Relaxed structures: F-43m GaP(110) on R-3m RbHoO2(10-14)

4 cells of GaP(110) on 3 of RbHoO2(10-14), with [1-10] along [20-2-1]; the film is strained by −1.1% and −4.9% in the plane and +2.4% along its normal. The learned potential PET-MAD placed the film on the substrate, for up to three pairs of terminations. DFT then relaxed up to 6 Å on each side of the interface, with the rest of the substrate held and the rest of the film rigid, and the same atoms of each slab alone.

The interface (40 Ga, 24 Ho, 48 O, 40 P and 24 Rb atoms), relaxed in r2SCAN+rVV10:
176
Lattice="0 7.5995 0 -10.3366 0 0 0 0 53.76" pbc="T T F"
Rb -8.606 4.194 7.271
Rb -5.16 4.194 7.271
Rb -1.715 4.194 7.271
O -6.895 6.556 7.566
O -3.449 6.556 7.566
O -0.004 6.556 7.566
Ho -8.616 0.349 7.832
Ho -5.17 0.349 7.832
Ho -1.725 0.349 7.832
O -6.893 1.918 7.939
O -3.448 1.918 7.939
O -0.002 1.918 7.939
O -8.615 0.527 10.011
O -5.17 0.527 10.011
O -1.724 0.527 10.011
Ho -6.892 2.07 10.218
Ho -3.447 2.07 10.218
Ho -0.001 2.07 10.218
Rb -10.334 5.758 10.22
Rb -6.888 5.758 10.22
Rb -3.443 5.758 10.22
O -8.615 3.526 10.503
O -5.17 3.526 10.503
O -1.724 3.526 10.503
O -6.891 2.098 12.56
O -3.446 2.098 12.56
O 0 2.098 12.56
Ho -8.614 3.588 12.812
Ho -5.168 3.588 12.812
Ho -1.723 3.588 12.812
Rb -8.614 7.388 12.812
Rb -5.168 7.388 12.812
Rb -1.723 7.388 12.812
O -6.891 5.078 13.064
O -3.446 5.078 13.064
O 0 5.078 13.064
O -8.614 3.661 15.102
O -5.168 3.661 15.102
O -1.723 3.661 15.102
Rb -6.891 1.351 15.354
Rb -3.446 1.351 15.354
Rb 0 1.351 15.354
Ho -6.891 5.151 15.354
Ho -3.446 5.151 15.354
Ho 0 5.151 15.354
O -8.614 6.641 15.606
O -5.168 6.641 15.606
O -1.723 6.641 15.606
O -6.891 5.223 17.645
O -3.446 5.223 17.645
O 0 5.223 17.645
Rb -8.614 2.913 17.897
Rb -5.168 2.913 17.897
Rb -1.723 2.913 17.897
Ho -8.614 6.713 17.897
Ho -5.168 6.713 17.897
Ho -1.723 6.713 17.897
O -6.891 0.603 18.148
O -3.446 0.603 18.148
O 0 0.603 18.148
O -8.614 6.785 20.187
O -5.168 6.785 20.187
O -1.723 6.785 20.187
Ho -6.891 0.675 20.439
Ho -3.446 0.675 20.439
Ho 0 0.675 20.439
Rb -6.891 4.475 20.439
Rb -3.446 4.475 20.439
Rb 0 4.475 20.439
O -8.614 2.165 20.691
O -5.168 2.165 20.691
O -1.723 2.165 20.691
O -0.01 0.748 22.729
O -6.909 0.754 22.703
O -3.422 0.751 22.715
Ho -8.618 2.213 23.015
Ho -5.175 2.182 22.962
Ho -1.719 2.248 22.99
Rb -5.194 6.042 22.987
Rb -1.734 6.08 22.983
Rb -8.545 6.109 23.165
O -6.923 3.703 23.283
O -3.421 3.713 23.262
O -0.007 3.807 23.42
O -5.173 2.19 25.174
O -8.659 2.273 25.237
O -1.7 2.283 25.224
Ho -6.801 3.678 25.478
Ho -3.55 3.683 25.502
O -5.175 5.117 25.455
Rb -0.059 0.074 25.64
Rb -3.439 7.596 25.554
Ho -0.021 3.619 25.672
O -8.408 5.028 26.338
Rb -6.761 7.527 26.252
O -1.91 4.936 26.57
P -4.285 3.213 28.335
Ga -8.521 5.057 28.277
Ga -2.762 5.081 28.293
P -4.257 6.937 28.425
P -9.686 3.055 28.458
P -9.668 7.043 28.526
Ga -3.227 1.292 28.985
Ga -8.453 1.266 29.073
P -6.934 5.082 30.252
Ga -5.477 3.283 30.379
P -1.682 5.085 30.435
Ga -5.467 6.884 30.422
P -6.708 1.286 30.523
P -1.652 1.292 30.641
Ga -0.358 3.212 30.561
Ga -0.358 6.963 30.598
P -4.285 3.212 32.43
Ga -8.024 5.081 32.385
Ga -2.919 5.08 32.444
Ga -8.055 1.288 32.472
Ga -2.995 1.289 32.527
P -9.373 3.193 32.474
P -9.365 6.976 32.495
P -4.276 6.956 32.454
P -6.819 1.284 34.43
P -1.651 1.284 34.43
Ga -5.5 3.183 34.43
Ga -0.332 3.183 34.43
P -6.819 5.084 34.43
P -1.651 5.084 34.43
Ga -5.5 6.983 34.43
Ga -0.332 6.983 34.43
Ga -8.084 1.284 36.397
Ga -2.916 1.284 36.397
P -9.403 3.184 36.397
P -4.235 3.184 36.397
Ga -8.084 5.083 36.397
Ga -2.916 5.083 36.397
P -9.403 6.984 36.397
P -4.235 6.984 36.397
P -6.819 1.284 38.363
P -1.651 1.284 38.363
Ga -5.5 3.183 38.363
Ga -0.332 3.183 38.363
P -6.819 5.084 38.363
P -1.651 5.084 38.363
Ga -5.5 6.983 38.363
Ga -0.332 6.983 38.363
Ga -8.084 1.284 40.33
Ga -2.916 1.284 40.33
P -9.403 3.184 40.33
P -4.235 3.184 40.33
Ga -8.084 5.083 40.33
Ga -2.916 5.083 40.33
P -9.403 6.984 40.33
P -4.235 6.984 40.33
P -6.845 1.283 42.314
P -1.677 1.283 42.314
Ga -5.519 3.183 42.264
Ga -0.351 3.183 42.264
P -6.845 5.083 42.314
P -1.677 5.083 42.314
Ga -5.519 6.983 42.264
Ga -0.351 6.983 42.264
P -9.411 3.181 44.225
P -4.243 3.181 44.225
P -9.411 6.981 44.225
P -4.243 6.981 44.225
Ga -8.082 1.282 44.34
Ga -2.914 1.282 44.34
Ga -8.082 5.081 44.34
Ga -2.914 5.081 44.34
Ga -5.884 3.18 45.848
Ga -0.715 3.18 45.848
Ga -5.884 6.98 45.848
Ga -0.715 6.98 45.848
P -7.014 1.279 46.463
P -1.845 1.279 46.463
P -7.014 5.079 46.463
P -1.845 5.079 46.463

The strained slab of F-43m GaP(110) alone (40 Ga and 40 P atoms), relaxed in r2SCAN+rVV10:
80
Lattice="0 7.5995 0 -10.3366 0 0 0 0 32" pbc="T T F"
P -9.601 3.208 6.897
P -4.433 3.208 6.896
P -9.601 7.007 6.897
P -4.433 7.007 6.896
Ga -8.472 1.308 7.522
Ga -3.304 1.308 7.522
Ga -8.472 5.107 7.522
Ga -3.304 5.107 7.522
Ga -5.491 3.208 9.023
Ga -0.322 3.208 9.023
Ga -5.491 7.007 9.023
Ga -0.322 7.008 9.023
P -6.827 1.308 9.139
P -1.659 1.308 9.139
P -6.827 5.108 9.139
P -1.659 5.108 9.139
Ga -8.103 1.308 11.107
Ga -2.935 1.308 11.107
P -9.433 3.208 11.055
P -4.265 3.208 11.055
Ga -8.103 5.108 11.107
Ga -2.935 5.108 11.107
P -9.433 7.008 11.055
P -4.265 7.008 11.055
P -6.822 1.308 13.05
P -1.654 1.308 13.05
Ga -5.503 3.208 13.05
Ga -0.335 3.208 13.05
P -6.822 5.108 13.05
P -1.654 5.108 13.05
Ga -5.503 7.008 13.05
Ga -0.335 7.008 13.05
Ga -8.087 1.308 15.016
Ga -2.919 1.308 15.016
P -9.406 3.208 15.016
P -4.238 3.208 15.016
Ga -8.087 5.108 15.016
Ga -2.919 5.108 15.016
P -9.406 7.008 15.016
P -4.238 7.008 15.016
P -6.822 1.308 16.983
P -1.654 1.308 16.983
Ga -5.503 3.208 16.983
Ga -0.335 3.208 16.983
P -6.822 5.108 16.983
P -1.654 5.108 16.983
Ga -5.503 7.008 16.983
Ga -0.335 7.008 16.983
Ga -8.087 1.308 18.949
Ga -2.919 1.308 18.949
P -9.406 3.208 18.949
P -4.238 3.208 18.949
Ga -8.087 5.108 18.949
Ga -2.919 5.108 18.949
P -9.406 7.008 18.949
P -4.238 7.008 18.949
P -6.848 1.308 20.933
P -1.68 1.308 20.933
Ga -5.523 3.208 20.883
Ga -0.354 3.208 20.883
P -6.848 5.108 20.933
P -1.68 5.108 20.933
Ga -5.523 7.008 20.883
Ga -0.354 7.008 20.883
P -9.415 3.206 22.845
P -4.246 3.206 22.845
P -9.415 7.005 22.845
P -4.246 7.005 22.845
Ga -8.085 1.306 22.959
Ga -2.917 1.306 22.959
Ga -8.085 5.106 22.959
Ga -2.917 5.106 22.959
Ga -5.887 3.204 24.468
Ga -0.719 3.204 24.468
Ga -5.887 7.004 24.468
Ga -0.719 7.004 24.468
P -7.017 1.304 25.082
P -1.849 1.304 25.082
P -7.017 5.103 25.082
P -1.849 5.103 25.082
